Relaxed surfaces of TiSiAl2 (Pmma)

Miller indices refer to the conventional cell with roughly a = 3.6 Å, b = 3.6 Å, c = 9.2 Å. A slab's termination, or an adsorbate's site, needn't be the most stable one. Unless it was free, the lattice is the bulk crystal's, which may come from another functional.

A (001) slab (16 Al, 8 Si and 8 Ti atoms), relaxed in r2SCAN:
32
Lattice="5.2973 0 0 -0.0568 5.297 0 0 0 29.966" pbc="T T F"
Al 2.305 1.654 7.403
Al 4.953 2.333 7.428
Al 1.597 4.295 7.424
Al 4.246 4.975 7.403
Ti 0.657 0.665 9.407
Ti 3.275 3.315 9.407
Si 3.305 0.667 9.798
Si 0.626 3.314 9.801
Si 4.6 1.976 11.492
Si 1.954 4.656 11.489
Ti 1.946 2.013 11.811
Ti 4.607 4.62 11.811
Al 0.651 0.671 13.829
Al 3.283 3.309 13.829
Al 3.297 0.657 13.925
Al 0.636 3.321 13.952
Al 4.603 1.977 15.977
Al 1.943 4.641 16.004
Al 1.956 1.989 16.1
Al 4.588 4.627 16.1
Ti 0.632 0.678 18.119
Ti 3.293 3.285 18.118
Si 3.285 0.642 18.44
Si 0.64 3.322 18.437
Si 4.613 1.984 20.129
Si 1.934 4.631 20.131
Ti 1.965 1.983 20.522
Ti 4.583 4.633 20.522
Al 0.994 0.323 22.526
Al 3.642 1.003 22.505
Al 0.286 2.965 22.502
Al 2.934 3.644 22.527

A (001) slab (8 Al, 4 Si and 4 Ti atoms), relaxed in RPBE:
16
Lattice="5.3576 0 0 -0.0396 5.3574 0 0 0 21.4382" pbc="T T F"
Al 2.309 1.668 7.446
Al 1.609 4.337 7.437
Al 4.293 5.016 7.446
Al 4.986 2.341 7.502
Ti 0.671 0.635 9.514
Ti 3.273 3.371 9.514
Si 3.346 0.689 9.866
Si 0.603 3.322 9.886
Si 4.631 1.984 11.587
Si 1.977 4.707 11.567
Ti 1.948 2.037 11.939
Ti 4.665 4.658 11.939
Al 2.991 0.331 13.95
Al 0.311 1.004 14.007
Al 3.644 3.014 14.007
Al 0.971 3.693 14.016

A (001) slab with N added as an adsorbate (16 Al, 1 N, 8 Si and 8 Ti atoms), relaxed in RPBE with the first 16 atoms held:
33
Lattice="5.318 5.3574 0 -5.3971 5.3574 0 0 0 21.4382" pbc="T T F"
Al -3.748 4.337 6.187
Al 1.609 4.337 6.187
Al -1.064 5.016 6.196
Al 4.293 5.016 6.196
Al -3.088 7.026 6.196
Al 2.269 7.026 6.196
Al -0.371 2.341 6.252
Al -0.411 7.699 6.252
Ti -2.085 3.371 8.264
Ti 3.273 3.371 8.264
Ti -4.726 5.993 8.264
Ti 0.632 5.993 8.264
Si 0.603 3.322 8.636
Si -2.051 6.046 8.616
Si 3.307 6.046 8.616
Si 0.563 8.68 8.636
Si -3.387 4.702 10.294
Si 1.977 4.708 10.284
Si -0.738 1.973 10.35
Si -0.769 7.339 10.355
Ti 1.938 2.028 10.653
Ti -0.702 4.649 10.653
Ti 1.899 7.402 10.731
Ti -0.725 10.007 10.73
Al 0.987 3.71 12.688
Al 2.97 5.708 12.695
Al 1.056 9.177 12.711
Al 0.332 1.042 12.76
Al -1.676 3.036 12.76
Al 0.309 6.366 12.764
Al -1.75 8.409 12.764
Al -2.361 5.735 12.961
N -1.167 6.938 13.749

A (001) slab with N added as an adsorbate (16 Al, 1 N, 8 Si and 8 Ti atoms), relaxed in RPBE with the first 16 atoms held:
33
Lattice="5.318 5.3574 0 -5.3971 5.3574 0 0 0 21.4382" pbc="T T F"
Al -3.748 4.337 6.187
Al 1.609 4.337 6.187
Al -1.064 5.016 6.196
Al 4.293 5.016 6.196
Al -3.088 7.026 6.196
Al 2.269 7.026 6.196
Al -0.371 2.341 6.252
Al -0.411 7.699 6.252
Ti -2.085 3.371 8.264
Ti 3.273 3.371 8.264
Ti -4.726 5.993 8.264
Ti 0.632 5.993 8.264
Si 0.603 3.322 8.636
Si -2.051 6.046 8.616
Si 3.307 6.046 8.616
Si 0.563 8.68 8.636
Si -0.71 1.997 10.35
Si -3.389 4.698 10.283
Si 1.961 4.69 10.282
Si -0.755 7.35 10.356
Ti 1.969 2 10.733
Ti -0.728 4.677 10.733
Ti 4.643 4.681 10.66
Ti 1.934 7.371 10.66
Al 0.931 3.652 12.728
Al -2.55 5.541 12.691
Al 2.915 5.649 12.673
Al 0.263 0.968 12.762
Al -1.747 2.963 12.762
Al 0.251 6.306 12.772
Al -1.806 8.348 12.772
Al 0.859 8.976 12.967
N -0.335 7.772 13.762
